Relaxed structures from a DFT study of Mo on an inner site of N in free-standing monolayer MoSi2N4

They can include metastable forms and reference structures, such as a clean host or a free molecule. Learned potentials proposed many of the starting structures, and made any amorphous part.

A slab (Mo37N143Si72, charge -2, net moment 3 μB), relaxed in HSE06:
252
Lattice="17.2989 0 0 -8.6494 14.9813 0 0 0 23" pbc="T T F"
N 4.332 0.828 7.446
N 12.966 0.828 7.446
N -1.442 5.835 7.446
N 1.442 5.835 7.446
N -5.759 13.312 7.446
N 5.759 13.312 7.446
N 1.445 0.83 7.452
N 7.21 0.831 7.459
N 10.089 0.831 7.459
N 15.854 0.83 7.452
N 0 3.333 7.452
N 2.883 3.329 7.463
N 5.766 3.329 7.462
N 8.649 3.329 7.462
N 11.533 3.329 7.462
N 14.416 3.329 7.463
N 4.324 5.826 7.462
N 7.207 5.826 7.462
N 10.091 5.826 7.462
N 12.975 5.826 7.462
N -2.883 8.326 7.459
N 0 8.328 7.458
N 2.883 8.326 7.459
N 5.766 8.323 7.462
N 8.649 8.323 7.462
N 11.533 8.323 7.462
N -4.322 10.819 7.459
N -1.441 10.82 7.459
N 1.44 10.82 7.459
N 4.322 10.819 7.459
N 7.207 10.82 7.462
N 10.091 10.82 7.462
N -2.879 13.314 7.458
N 0 13.316 7.459
N 2.879 13.314 7.458
N 8.649 13.317 7.463
Si 0 1.665 7.981
Si 2.884 1.659 7.974
Si 5.764 1.661 7.969
Si 8.649 1.663 7.97
Si 11.535 1.661 7.969
Si 14.414 1.659 7.973
Si -1.437 4.165 7.973
Si 1.437 4.165 7.974
Si 4.32 4.159 7.975
Si 7.206 4.16 7.972
Si 10.093 4.16 7.972
Si 12.979 4.159 7.975
Si -2.879 6.658 7.969
Si 0 6.659 7.967
Si 2.879 6.658 7.969
Si 5.764 6.658 7.972
Si 8.649 6.658 7.971
Si 11.535 6.658 7.972
Si -4.323 9.156 7.971
Si -1.441 9.156 7.969
Si 1.441 9.156 7.969
Si 4.323 9.156 7.971
Si 7.207 9.158 7.972
Si 10.091 9.158 7.972
Si -5.764 11.656 7.969
Si -2.882 11.652 7.969
Si 0 11.652 7.969
Si 2.882 11.652 7.969
Si 5.764 11.656 7.969
Si 8.649 11.658 7.975
Si -4.324 14.149 7.967
Si -1.441 14.148 7.969
Si 1.441 14.148 7.969
Si 4.324 14.149 7.967
Si -7.203 14.151 7.973
Si 7.202 14.151 7.973
N 2.918 1.633 9.689
N 14.381 1.632 9.689
N 0 1.665 9.694
N 5.773 1.661 9.698
N 8.649 1.663 9.7
N 11.526 1.661 9.698
N -1.431 4.208 9.689
N 1.431 4.208 9.689
N 4.325 4.162 9.703
N 7.208 4.161 9.701
N 10.091 4.161 9.701
N 12.973 4.162 9.703
N -2.883 6.666 9.698
N 0 6.671 9.697
N 2.883 6.666 9.698
N 5.766 6.659 9.701
N 8.649 6.658 9.7
N 11.533 6.659 9.701
N -4.323 9.156 9.7
N -1.441 9.16 9.699
N 1.441 9.16 9.699
N 4.323 9.156 9.7
N 7.207 9.155 9.701
N 10.091 9.155 9.701
N -5.76 11.648 9.698
N 5.759 11.648 9.698
N -2.879 11.65 9.699
N 0 11.652 9.699
N 2.879 11.65 9.699
N 8.649 11.651 9.703
N -7.163 14.135 9.689
N -4.314 14.143 9.697
N -1.438 14.146 9.699
N 1.438 14.146 9.699
N 4.314 14.143 9.697
N 7.162 14.135 9.689
Mo 1.464 2.51 10.894
Mo 4.331 2.491 10.931
Mo 7.209 2.495 10.931
Mo 10.089 2.495 10.931
Mo 12.967 2.491 10.931
Mo 15.834 2.51 10.893
Mo -2.881 5.003 10.931
Mo 0 5.006 10.933
Mo 2.881 5.003 10.931
Mo 5.765 4.993 10.932
Mo 8.649 4.994 10.931
Mo 11.534 4.993 10.932
Mo -4.324 7.493 10.931
Mo -1.441 7.497 10.932
Mo 1.441 7.497 10.932
Mo 4.324 7.493 10.931
Mo 7.207 7.491 10.931
Mo 10.091 7.491 10.932
Mo -5.764 9.987 10.931
Mo -2.881 9.989 10.932
Mo 0 9.99 10.932
Mo 2.881 9.989 10.932
Mo 5.764 9.987 10.931
Mo 8.649 9.989 10.932
Mo -7.199 12.482 10.931
Mo -4.319 12.482 10.932
Mo -1.44 12.483 10.932
Mo 1.439 12.483 10.932
Mo 4.319 12.482 10.932
Mo 7.199 12.482 10.931
Mo -5.756 14.975 10.933
Mo -2.878 14.978 10.932
Mo 0 14.979 10.932
Mo 2.878 14.978 10.932
Mo 5.755 14.975 10.933
Mo 8.649 14.955 10.894
N 2.882 1.656 12.171
N 5.773 1.661 12.164
N 8.649 1.663 12.164
N 11.525 1.661 12.164
N 14.416 1.656 12.171
N -1.434 4.165 12.171
N 1.434 4.165 12.171
N 4.324 4.161 12.163
N 7.209 4.161 12.162
N 10.09 4.161 12.162
N 12.975 4.161 12.163
N -2.884 6.666 12.164
N 0 6.669 12.165
N 2.884 6.666 12.164
N 5.766 6.659 12.162
N 8.649 6.658 12.162
N 11.532 6.659 12.162
N -4.324 9.156 12.164
N -1.441 9.159 12.165
N 1.441 9.159 12.165
N 4.323 9.156 12.164
N 7.207 9.155 12.162
N 10.092 9.155 12.162
N -5.76 11.648 12.164
N 5.76 11.648 12.164
N -2.879 11.651 12.165
N 0 11.652 12.166
N 2.879 11.651 12.165
N 8.649 11.653 12.162
N -4.316 14.144 12.165
N -1.438 14.147 12.165
N 1.438 14.147 12.165
N 4.315 14.144 12.165
N -7.201 14.154 12.171
N 7.201 14.154 12.171
Mo -0.001 1.665 12.917
Si 2.861 1.665 13.901
Si 5.762 1.662 13.893
Si 8.649 1.663 13.894
Si 11.537 1.662 13.893
Si 14.437 1.665 13.902
Si -1.431 4.142 13.901
Si 1.431 4.143 13.902
Si 4.319 4.158 13.892
Si 7.206 4.16 13.892
Si 10.093 4.16 13.892
Si 12.98 4.158 13.892
Si -2.879 6.656 13.893
Si 0 6.651 13.896
Si 2.879 6.656 13.893
Si 5.764 6.658 13.892
Si 8.649 6.658 13.892
Si 11.535 6.658 13.892
Si -4.323 9.156 13.894
Si -1.441 9.154 13.896
Si 1.44 9.154 13.896
Si 4.323 9.156 13.894
Si 7.207 9.158 13.892
Si 10.091 9.158 13.892
Si -5.766 11.657 13.893
Si -2.884 11.654 13.896
Si 0 11.652 13.897
Si 2.884 11.654 13.896
Si 5.766 11.657 13.893
Si 8.649 11.659 13.892
Si -1.443 14.149 13.896
Si 1.443 14.149 13.896
Si -7.219 14.168 13.901
Si -4.331 14.153 13.896
Si 4.331 14.153 13.896
Si 7.219 14.168 13.902
N 4.327 0.835 14.403
N 7.209 0.832 14.403
N 10.089 0.832 14.403
N 12.971 0.834 14.403
N 2.886 3.331 14.417
N 5.767 3.329 14.4
N 8.649 3.329 14.4
N 11.532 3.329 14.4
N 14.413 3.331 14.417
N -1.445 5.827 14.403
N 1.445 5.828 14.403
N 4.325 5.827 14.4
N 7.208 5.826 14.4
N 10.091 5.826 14.4
N 12.974 5.827 14.4
N -2.884 8.324 14.403
N 0 8.323 14.405
N 2.883 8.324 14.403
N 5.766 8.323 14.4
N 8.649 8.323 14.4
N 11.532 8.323 14.4
N -4.324 10.819 14.403
N -1.441 10.82 14.405
N 1.441 10.82 14.405
N 4.324 10.819 14.403
N 7.207 10.819 14.4
N 10.091 10.819 14.4
N -5.767 13.313 14.403
N -2.883 13.317 14.405
N 0 13.316 14.405
N 2.883 13.317 14.405
N 5.767 13.313 14.403
N 8.649 13.314 14.417
N 1.448 0.829 14.497
N 15.851 0.829 14.498
N 0 3.337 14.497
Si 0.001 1.665 15.554

A slab (Mo37N143Si72, charge -1, net moment 2 μB), relaxed in HSE06:
252
Lattice="17.2989 0 0 -8.6494 14.9813 0 0 0 23" pbc="T T F"
N 1.453 0.827 7.435
N 15.859 0.826 7.447
N 0.005 3.334 7.441
N -1.438 5.84 7.441
N -5.752 13.31 7.441
N 4.336 0.831 7.452
N 7.218 0.834 7.468
N 10.1 0.835 7.48
N 12.974 0.828 7.46
N 2.887 3.33 7.461
N 5.771 3.33 7.466
N 8.656 3.33 7.474
N 11.54 3.328 7.479
N 14.42 3.328 7.465
N 1.445 5.833 7.455
N 4.327 5.827 7.465
N 7.211 5.825 7.469
N 10.096 5.824 7.473
N 12.979 5.823 7.476
N -2.879 8.326 7.464
N 0.005 8.331 7.461
N 2.886 8.326 7.465
N 5.768 8.322 7.468
N 8.652 8.32 7.469
N 11.537 8.32 7.47
N -4.317 10.817 7.461
N -1.434 10.823 7.463
N 1.447 10.823 7.466
N 4.326 10.818 7.468
N 7.209 10.817 7.467
N 10.095 10.816 7.464
N -2.872 13.317 7.46
N 0.009 13.32 7.469
N 2.887 13.317 7.473
N 5.762 13.31 7.453
N 8.653 13.311 7.457
Si 0.009 1.662 7.944
Si -1.433 4.171 7.947
Si 2.887 1.66 7.963
Si 5.77 1.664 7.966
Si 8.656 1.666 7.977
Si 11.544 1.663 7.983
Si 14.422 1.658 7.964
Si 1.443 4.164 7.965
Si 4.325 4.16 7.969
Si 7.211 4.16 7.973
Si 10.098 4.16 7.979
Si 12.984 4.157 7.98
Si -2.876 6.661 7.967
Si 0.004 6.664 7.96
Si 2.884 6.659 7.967
Si 5.767 6.657 7.971
Si 8.652 6.656 7.973
Si 11.538 6.656 7.976
Si -4.32 9.156 7.969
Si -1.437 9.159 7.966
Si 1.445 9.159 7.968
Si 4.327 9.155 7.971
Si 7.21 9.154 7.971
Si 10.094 9.154 7.971
Si -5.759 11.652 7.96
Si -2.877 11.654 7.965
Si 0.006 11.655 7.97
Si 2.887 11.653 7.973
Si 5.768 11.652 7.97
Si 8.652 11.652 7.968
Si -7.197 14.147 7.952
Si -4.318 14.148 7.958
Si 4.33 14.148 7.974
Si 7.208 14.144 7.957
Si -1.435 14.151 7.969
Si 1.449 14.151 7.977
N 2.895 1.647 9.686
N 14.406 1.635 9.688
N 0.016 1.661 9.663
N 5.774 1.664 9.697
N 8.66 1.666 9.709
N 11.556 1.669 9.719
N -1.428 4.224 9.669
N 1.435 4.184 9.689
N 4.326 4.163 9.699
N 7.212 4.16 9.705
N 10.1 4.158 9.711
N 12.985 4.151 9.715
N -2.881 6.667 9.7
N 0.003 6.676 9.693
N 2.885 6.664 9.698
N 5.767 6.657 9.703
N 8.652 6.654 9.705
N 11.536 6.653 9.707
N -4.322 9.156 9.7
N -1.439 9.163 9.699
N 1.444 9.163 9.7
N 4.325 9.155 9.703
N 7.208 9.152 9.703
N 10.093 9.151 9.702
N -5.758 11.645 9.692
N 5.764 11.648 9.703
N 8.648 11.646 9.699
N -2.876 11.653 9.697
N 0.005 11.657 9.702
N 2.885 11.654 9.705
N -7.164 14.132 9.671
N -4.314 14.145 9.69
N 4.329 14.149 9.71
N 7.172 14.127 9.681
N -1.433 14.15 9.701
N 1.45 14.153 9.71
Mo -1.423 2.526 10.832
Mo 5.771 -0.001 10.928
Mo 8.655 0.001 10.937
Mo 11.543 0.002 10.944
Mo 1.437 2.507 10.92
Mo 4.326 2.494 10.922
Mo 7.211 2.495 10.935
Mo 10.104 2.496 10.943
Mo -2.877 5.005 10.934
Mo 0.006 5.013 10.924
Mo 2.881 4.998 10.928
Mo 5.765 4.991 10.933
Mo 8.653 4.991 10.938
Mo 11.542 4.988 10.943
Mo -4.322 7.494 10.933
Mo -1.439 7.5 10.93
Mo 1.443 7.499 10.93
Mo 4.324 7.49 10.933
Mo 7.208 7.487 10.934
Mo 10.093 7.487 10.935
Mo -5.763 9.986 10.93
Mo -2.88 9.991 10.931
Mo 0.002 9.993 10.933
Mo 2.884 9.99 10.935
Mo 5.766 9.985 10.934
Mo 8.65 9.984 10.932
Mo -7.2 12.477 10.918
Mo -4.32 12.484 10.926
Mo -1.438 12.487 10.932
Mo 1.445 12.487 10.937
Mo 4.327 12.484 10.938
Mo 7.205 12.477 10.936
Mo 8.643 14.948 10.87
Mo -5.76 14.978 10.916
Mo 5.786 14.97 10.941
Mo 13.009 2.492 10.959
N 2.873 1.657 12.141
N -7.209 14.147 12.136
N 14.583 1.642 12.237
N 5.765 1.662 12.16
N 8.653 1.665 12.169
N 11.549 1.664 12.176
N -1.421 4.163 12.158
N 1.424 4.169 12.162
N 4.319 4.157 12.16
N 7.207 4.159 12.166
N 10.096 4.16 12.172
N 12.991 4.161 12.177
N -2.882 6.668 12.164
N 0.002 6.67 12.16
N 2.881 6.661 12.163
N 5.765 6.656 12.165
N 8.65 6.656 12.167
N 11.536 6.658 12.166
N -4.323 9.159 12.163
N -1.44 9.162 12.164
N 1.442 9.16 12.165
N 4.324 9.154 12.166
N 7.208 9.152 12.164
N 10.093 9.154 12.162
N 5.764 11.647 12.168
N -5.763 11.651 12.157
N -2.881 11.655 12.162
N 0.001 11.656 12.166
N 2.884 11.652 12.169
N 8.654 11.651 12.16
N -4.323 14.149 12.154
N 4.333 14.15 12.172
N -1.44 14.15 12.164
N 1.445 14.151 12.17
N 7.221 14.164 12.193
Mo -0.357 1.603 12.891
Si 2.832 1.672 13.857
Si 5.744 1.664 13.892
Si 8.64 1.665 13.901
Si 11.53 1.667 13.906
Si -1.442 4.147 13.903
Si 1.411 4.135 13.887
Si 4.307 4.156 13.891
Si 7.198 4.159 13.898
Si 10.086 4.162 13.904
Si 12.972 4.166 13.911
Si -2.885 6.663 13.895
Si -0.003 6.654 13.893
Si 2.871 6.65 13.895
Si 5.758 6.654 13.896
Si 8.645 6.658 13.899
Si 11.53 6.662 13.898
Si -4.328 9.163 13.896
Si -1.444 9.159 13.896
Si 1.437 9.154 13.898
Si 4.319 9.151 13.898
Si 7.204 9.153 13.896
Si 10.089 9.157 13.894
Si 5.763 11.648 13.898
Si -5.775 11.665 13.889
Si -2.89 11.66 13.894
Si -0.004 11.655 13.898
Si 2.88 11.652 13.901
Si 8.648 11.651 13.892
Si 4.327 14.147 13.904
Si -7.241 14.171 13.859
Si -4.345 14.16 13.885
Si -1.452 14.153 13.896
Si 1.438 14.151 13.902
Si 14.434 1.667 13.998
Si 7.214 14.157 13.951
N 1.349 0.873 14.335
N 4.292 0.843 14.384
N 7.194 0.836 14.399
N 10.085 0.835 14.404
N 12.967 0.833 14.412
N -0.02 3.302 14.45
N 2.863 3.324 14.392
N 5.754 3.329 14.397
N 8.642 3.33 14.403
N 11.528 3.332 14.409
N 14.404 3.344 14.446
N -1.449 5.827 14.391
N 1.433 5.817 14.395
N 4.316 5.822 14.397
N 7.202 5.825 14.4
N 10.088 5.828 14.402
N 12.97 5.833 14.403
N -2.887 8.329 14.399
N -0.005 8.323 14.398
N 2.877 8.319 14.399
N 5.762 8.319 14.399
N 8.647 8.322 14.399
N 11.53 8.327 14.399
N -4.332 10.828 14.396
N -1.448 10.825 14.399
N 1.437 10.821 14.402
N 4.32 10.815 14.402
N 7.206 10.816 14.398
N 10.089 10.82 14.395
N -5.79 13.332 14.381
N -2.897 13.325 14.395
N -0.007 13.321 14.401
N 2.88 13.317 14.404
N 5.76 13.306 14.41
N 8.652 13.307 14.413
N 15.831 0.8 14.638
Si 0.057 1.676 15.565

A slab (Mo37N143Si72, charge -2, net moment 1 μB), relaxed in HSE06:
252
Lattice="17.2989 0 0 -8.6494 14.9813 0 0 0 23" pbc="T T F"
N 1.449 0.831 7.446
N 0.002 3.337 7.446
N -1.44 5.841 7.448
N -5.752 13.311 7.448
N 4.331 0.833 7.467
N 7.215 0.835 7.481
N 10.098 0.836 7.494
N 12.972 0.831 7.475
N 15.856 0.832 7.456
N 2.885 3.331 7.47
N 5.769 3.33 7.477
N 8.652 3.331 7.485
N 11.535 3.329 7.488
N 14.415 3.331 7.469
N 1.445 5.832 7.467
N 4.327 5.828 7.477
N 7.209 5.827 7.482
N 10.092 5.826 7.484
N 12.975 5.826 7.483
N -2.88 8.329 7.471
N 0.006 8.333 7.471
N 2.889 8.328 7.481
N 5.769 8.325 7.485
N 8.65 8.324 7.483
N 11.534 8.324 7.481
N -4.318 10.82 7.471
N -1.432 10.825 7.474
N 1.451 10.826 7.483
N 4.331 10.824 7.494
N 7.209 10.822 7.487
N 10.091 10.821 7.483
N -2.872 13.318 7.471
N 0.01 13.322 7.483
N 2.889 13.32 7.492
N 5.764 13.316 7.474
N 8.651 13.315 7.468
Si 0.005 1.668 7.961
Si 2.884 1.663 7.984
Si 5.768 1.665 7.988
Si 8.654 1.667 7.999
Si 11.541 1.666 8.005
Si 14.419 1.664 7.98
Si -1.436 4.172 7.963
Si 1.441 4.163 7.984
Si 4.323 4.161 7.987
Si 7.208 4.161 7.994
Si 10.094 4.161 7.998
Si 12.979 4.16 7.996
Si -2.878 6.663 7.981
Si 0.003 6.664 7.976
Si 2.884 6.66 7.988
Si 5.766 6.658 7.994
Si 8.65 6.659 7.994
Si 11.534 6.658 7.994
Si -4.321 9.158 7.987
Si -1.436 9.16 7.985
Si 1.447 9.16 7.991
Si 4.329 9.158 7.998
Si 7.209 9.158 7.997
Si 10.092 9.157 7.994
Si -5.76 11.654 7.981
Si -2.876 11.655 7.984
Si 0.008 11.657 7.992
Si 2.89 11.657 8.002
Si 5.772 11.659 8.004
Si 8.651 11.657 7.996
Si -7.196 14.149 7.962
Si -4.318 14.149 7.977
Si -1.435 14.152 7.991
Si 1.449 14.153 8.002
Si 4.331 14.153 8.002
Si 7.209 14.152 7.978
N 14.405 1.646 9.703
N 0.007 1.669 9.678
N 2.881 1.653 9.706
N 5.769 1.663 9.715
N 8.658 1.668 9.726
N 11.553 1.672 9.737
N -1.436 4.211 9.68
N 1.432 4.165 9.706
N 4.323 4.161 9.714
N 7.205 4.16 9.722
N 10.096 4.157 9.726
N 12.977 4.152 9.726
N -2.884 6.668 9.709
N 0.003 6.672 9.704
N 2.882 6.661 9.715
N 5.765 6.657 9.721
N 8.648 6.659 9.722
N 11.529 6.656 9.721
N -4.322 9.158 9.714
N -1.44 9.162 9.713
N 1.447 9.161 9.719
N 4.331 9.163 9.726
N 7.206 9.16 9.726
N 10.089 9.154 9.721
N -5.759 11.646 9.709
N -2.875 11.651 9.713
N 0.009 11.659 9.72
N 2.891 11.659 9.73
N 5.784 11.666 9.736
N 8.642 11.661 9.726
N -7.161 14.129 9.679
N -4.312 14.146 9.705
N -1.435 14.15 9.719
N 7.187 14.147 9.701
N 1.454 14.153 9.73
N 4.338 14.158 9.735
Mo 5.769 -0.001 10.943
Mo -1.439 2.518 10.865
Mo 1.423 2.486 10.95
Mo 4.318 2.493 10.941
Mo -2.883 5.007 10.937
Mo -0.001 5.004 10.93
Mo 2.877 4.99 10.941
Mo 5.76 4.991 10.949
Mo -4.325 7.494 10.944
Mo -1.44 7.497 10.94
Mo 1.441 7.494 10.943
Mo 10.09 7.49 10.95
Mo -5.764 9.987 10.944
Mo -2.881 9.99 10.945
Mo 0.003 9.991 10.948
Mo -7.197 12.479 10.937
Mo -4.319 12.483 10.94
Mo -1.438 12.485 10.948
Mo -8.632 14.972 10.864
Mo -5.758 14.975 10.931
Mo 8.655 0.002 10.954
Mo 11.546 0.006 10.963
Mo 14.445 0.014 10.962
Mo 7.206 2.494 10.951
Mo 10.1 2.497 10.959
Mo 13.006 2.498 10.978
Mo 8.648 4.992 10.953
Mo 11.536 4.992 10.955
Mo 4.322 7.491 10.951
Mo 7.205 7.49 10.952
Mo 2.887 9.991 10.954
Mo 5.772 9.995 10.958
Mo 8.649 9.992 10.955
Mo 1.448 12.488 10.955
Mo 4.336 12.493 10.962
Mo 7.223 12.513 10.977
N -1.443 4.168 12.142
N -7.203 14.145 12.142
N 2.864 1.648 12.162
N 5.76 1.66 12.175
N 8.651 1.667 12.183
N 11.544 1.668 12.191
N 1.419 4.153 12.162
N 4.315 4.157 12.174
N 7.2 4.159 12.18
N 10.092 4.16 12.184
N 12.987 4.17 12.188
N -2.884 6.663 12.17
N 0 6.663 12.167
N 2.875 6.655 12.175
N 5.762 6.654 12.18
N 8.648 6.659 12.18
N 11.53 6.66 12.177
N -4.323 9.158 12.175
N -1.442 9.157 12.175
N 1.442 9.154 12.178
N 4.326 9.157 12.182
N 7.206 9.155 12.184
N 10.093 9.153 12.177
N -5.763 11.649 12.171
N -2.88 11.651 12.175
N 0.003 11.655 12.18
N 2.886 11.655 12.186
N 5.776 11.659 12.191
N 8.661 11.661 12.187
N -4.322 14.149 12.167
N -1.443 14.149 12.178
N 1.447 14.15 12.186
N 4.344 14.161 12.191
N 14.592 1.647 12.265
N 7.281 14.305 12.265
Mo -0.45 1.405 12.977
Si 2.823 1.658 13.879
Si 5.739 1.658 13.905
Si 8.637 1.663 13.912
Si 11.526 1.667 13.919
Si -1.445 4.1 13.872
Si 1.406 4.113 13.879
Si 4.303 4.149 13.903
Si 7.193 4.155 13.909
Si 10.082 4.161 13.913
Si 12.965 4.168 13.921
Si -2.88 6.646 13.901
Si -0.01 6.633 13.898
Si 2.864 6.638 13.904
Si 5.753 6.648 13.909
Si 8.642 6.654 13.909
Si 11.529 6.66 13.906
Si -1.444 9.148 13.904
Si 1.434 9.144 13.907
Si 4.316 9.145 13.911
Si 7.202 9.147 13.913
Si -4.326 9.155 13.905
Si 10.09 9.151 13.906
Si -0.005 11.65 13.909
Si 2.88 11.649 13.914
Si 5.765 11.645 13.918
Si 8.65 11.642 13.92
Si -5.775 11.66 13.901
Si -2.891 11.654 13.905
Si -1.455 14.148 13.907
Si 1.437 14.148 13.914
Si -7.262 14.177 13.874
Si -4.352 14.153 13.898
Si 4.329 14.151 13.92
Si 14.434 1.674 14.039
Si 7.225 14.161 14.04
N 4.291 0.835 14.405
N 7.192 0.832 14.417
N 10.081 0.833 14.423
N 12.959 0.834 14.435
N 1.362 0.852 14.391
N -0.023 3.251 14.391
N 2.86 3.316 14.405
N 5.75 3.324 14.416
N 8.638 3.328 14.421
N 11.521 3.332 14.426
N -1.449 5.794 14.389
N 1.427 5.795 14.405
N 4.312 5.815 14.415
N 7.199 5.821 14.419
N 10.085 5.826 14.419
N 12.966 5.834 14.417
N -2.885 8.317 14.413
N -0.007 8.307 14.412
N 2.874 8.309 14.416
N 5.759 8.314 14.421
N 8.647 8.318 14.419
N 11.531 8.322 14.416
N -4.331 10.821 14.413
N -1.447 10.817 14.415
N 1.436 10.813 14.419
N 4.32 10.811 14.423
N 7.205 10.808 14.425
N 10.093 10.809 14.417
N -5.797 13.326 14.39
N -2.9 13.319 14.412
N -0.008 13.316 14.419
N 2.881 13.315 14.423
N 5.76 13.302 14.435
N 14.389 3.352 14.468
N 8.656 13.283 14.468
N 15.784 0.79 14.76
Si 0.084 1.714 15.554
